Relaxed surfaces of Ti8C5 (R-3m)

Miller indices refer to the conventional cell with roughly a = 6.1 Å, c = 14.8 Å. A slab's termination, or an adsorbate's site, needn't be the most stable one. Unless it was free, the lattice is the bulk crystal's, which may come from another functional.

A (0001) slab (10 C and 16 Ti atoms), relaxed in RPBE with the first 14 atoms held:
26
Lattice="6.1726 0 0 -3.0863 5.3457 0 0 0 23.3711" pbc="T T F"
C 0 0 6.31
Ti 1.476 0.852 7.426
Ti 4.697 0.852 7.426
Ti 0 3.564 7.448
Ti 3.086 3.642 7.426
C 0 1.782 8.597
C 3.086 1.782 8.597
C -1.543 4.455 8.597
C 1.543 4.455 8.597
Ti 0 0 9.757
Ti -1.499 2.699 9.777
Ti 1.499 2.699 9.777
Ti 0 5.294 9.777
C 0 3.564 11.094
Ti 0 1.841 12.384
Ti 3.086 1.782 12.433
Ti -1.492 4.425 12.384
Ti 1.492 4.425 12.384
C 0 0 13.554
C 3.086 0.008 13.624
C 1.55 2.669 13.624
C 4.623 2.669 13.624
Ti 1.516 0.875 14.694
Ti 4.657 0.875 14.694
Ti 0 3.564 14.737
Ti 3.086 3.595 14.694

A (0001) slab (10 C and 16 Ti atoms), relaxed in RPBE with the first 17 atoms held:
26
Lattice="6.1726 0 0 -3.0863 5.3457 0 0 0 23.3711" pbc="T T F"
Ti 0 3.564 6.117
Ti 1.522 0.879 6.158
Ti 4.651 0.879 6.158
Ti 3.086 3.589 6.158
C 3.086 0.01 7.233
C 1.552 2.668 7.233
C 4.621 2.668 7.233
C 0 0 7.289
Ti 3.086 1.782 8.44
Ti 0 1.833 8.461
Ti -1.499 4.429 8.461
Ti 1.499 4.429 8.461
C 0 3.564 9.777
Ti 0 0 11.114
Ti -1.499 2.699 11.094
Ti 1.499 2.699 11.094
Ti 0 5.294 11.094
C 0 1.791 12.293
C 3.086 1.782 12.336
C -1.536 4.45 12.293
C 1.536 4.45 12.293
Ti 0 3.564 13.43
Ti 1.472 0.85 13.456
Ti 4.701 0.85 13.456
Ti 3.086 3.646 13.456
C 0 0 14.58

A (0001) slab with CO added as an adsorbate (11 C, 1 O and 16 Ti atoms), relaxed in RPBE with the first 17 atoms held:
28
Lattice="6.1726 0 0 -3.0863 5.3457 0 0 0 23.3711" pbc="T T F"
Ti 0 3.564 6.117
Ti 1.522 0.879 6.158
Ti 4.651 0.879 6.158
Ti 3.086 3.589 6.158
C 3.086 0.01 7.233
C 1.552 2.668 7.233
C 4.621 2.668 7.233
C 0 0 7.289
Ti 3.086 1.782 8.44
Ti 0 1.833 8.461
Ti -1.499 4.429 8.461
Ti 1.499 4.429 8.461
C 0 3.564 9.777
Ti 0 0 11.114
Ti -1.499 2.699 11.094
Ti 1.499 2.699 11.094
Ti 0 5.294 11.094
C 1.55 4.478 12.21
C 0.017 1.78 12.305
C 3.053 1.778 12.306
C -1.53 4.453 12.322
Ti 4.633 0.892 13.384
Ti 3.044 3.597 13.413
Ti 1.438 0.804 13.49
Ti 0.11 3.621 13.471
C 2.954 5.32 14.762
C 1.785 4.587 14.865
O 0.48 5.071 14.95

A (0001) slab with CO added as an adsorbate (11 C, 1 O and 16 Ti atoms), relaxed in RPBE with the first 14 atoms held:
28
Lattice="6.1726 0 0 -3.0863 5.3457 0 0 0 23.3711" pbc="T T F"
C 0 0 6.31
Ti 1.476 0.852 7.426
Ti 4.697 0.852 7.426
Ti 0 3.564 7.448
Ti 3.086 3.642 7.426
C 0 1.782 8.597
C 3.086 1.782 8.597
C -1.543 4.455 8.597
C 1.543 4.455 8.597
Ti 0 0 9.757
Ti -1.499 2.699 9.777
Ti 1.499 2.699 9.777
Ti 0 5.294 9.777
C 0 3.564 11.094
Ti -0.005 1.867 12.397
Ti -1.472 4.406 12.397
Ti 1.501 4.43 12.354
Ti 3.116 1.798 12.461
C 0.013 0.007 13.483
C 3.079 0.028 13.6
C 1.565 2.652 13.599
C -1.523 2.683 13.679
Ti 1.457 0.842 14.697
Ti 4.66 0.852 14.723
Ti 3.068 3.609 14.722
Ti 0.147 3.648 14.789
C 1.567 4.468 15.997
O 2.711 5.127 16.272
